Relaxed structures from a DFT study of these cases:
- a 2-atom Zn cluster on bare TiN(111), ending in Ti
- a single Zn adatom on bare TiN(111), ending in Ti
- a 3-atom Zn cluster on bare TiN(111), ending in Ti
- a 4-atom Zn cluster on bare TiN(111), ending in Ti
- a 5-atom Zn cluster on bare TiN(111), ending in Ti
- a 6-atom Zn cluster on bare TiN(111), ending in Ti

They can include metastable forms and reference structures, such as a clean host or a free molecule. Learned potentials proposed many of the starting structures, and made any amorphous part.

A slab (N36O12Ti48Zn6, net moment 1.2 μB), relaxed in RPBE with the first 48 atoms held:
102
Lattice="10.3475 0 0 -5.1737 8.9612 0 0 0 26.7" pbc="T T F"
O 1.725 0 2
O 6.898 0 2
O -0.862 1.494 2
O 4.311 1.494 2
O 1.725 2.987 2
O 6.898 2.987 2
O -0.862 4.481 2
O 4.311 4.481 2
O -3.449 5.974 2
O 1.725 5.974 2
O -0.862 7.468 2
O 4.311 7.468 2
Ti 3.449 0 2.95
Ti 8.623 0 2.95
Ti 0.862 1.494 2.95
Ti 6.036 1.494 2.95
Ti -1.725 2.987 2.95
Ti 3.449 2.987 2.95
Ti 0.862 4.481 2.95
Ti 6.036 4.481 2.95
Ti -1.725 5.974 2.95
Ti 3.449 5.974 2.95
Ti -4.312 7.468 2.95
Ti 0.862 7.468 2.95
N 0 0 4.17
N 5.174 0 4.17
N 2.587 1.494 4.17
N 7.761 1.494 4.17
N 0 2.987 4.17
N 5.174 2.987 4.17
N -2.587 4.481 4.17
N 2.587 4.481 4.17
N 0 5.974 4.17
N 5.174 5.974 4.17
N -2.587 7.468 4.17
N 2.587 7.468 4.17
Ti 1.725 0 5.389
Ti 6.898 0 5.389
Ti -0.862 1.494 5.389
Ti 4.311 1.494 5.389
Ti 1.725 2.987 5.389
Ti 6.898 2.987 5.389
Ti -0.862 4.481 5.389
Ti 4.311 4.481 5.389
Ti -3.449 5.974 5.389
Ti 1.725 5.974 5.389
Ti -0.862 7.468 5.389
Ti 4.311 7.468 5.389
N 3.448 0.003 6.66
N 0.865 1.489 6.66
N 6.036 1.495 6.656
N -1.722 2.983 6.66
N 3.446 2.991 6.66
N 0.861 4.482 6.656
N 6.034 4.482 6.658
N -1.725 5.977 6.658
N 3.448 5.977 6.66
N -4.311 7.468 6.663
N 0.861 7.472 6.66
N 3.452 8.957 6.66
Ti 5.174 0.007 7.919
Ti 2.591 1.506 7.927
Ti 7.765 1.486 7.915
Ti 0.005 2.979 7.915
Ti 5.165 2.988 7.914
Ti -2.583 4.475 7.908
Ti 2.581 4.484 7.919
Ti 0.004 5.983 7.914
Ti 5.175 5.978 7.92
Ti -2.591 7.469 7.92
Ti 2.574 7.471 7.927
Ti -5.17 8.955 7.926
N 6.903 2.978 9.131
N -0.857 4.472 9.131
N 1.727 0.008 9.165
N -0.854 1.48 9.173
N 4.309 1.509 9.177
N 1.733 2.994 9.172
N 4.302 4.483 9.163
N -3.443 5.963 9.159
N 1.713 5.984 9.177
N -0.86 7.478 9.163
N 4.303 7.47 9.165
N 1.715 8.958 9.172
Ti 3.44 0.006 10.296
Ti 0.871 1.495 10.31
Ti 6.043 1.505 10.276
Ti -1.716 2.973 10.309
Ti 3.452 3.008 10.319
Ti 0.85 4.48 10.276
Ti 6.031 4.47 10.285
Ti -1.713 5.973 10.285
Ti 3.449 5.986 10.297
Ti -4.304 7.455 10.341
Ti 0.843 7.476 10.319
Ti 3.444 8.955 10.31
Zn -5.099 8.831 12.441
Zn 6.93 3.042 12.479
Zn -0.923 4.478 12.479
Zn 5.276 5.906 12.494
Zn -2.579 7.347 12.494
Zn -2.988 5.18 13.867
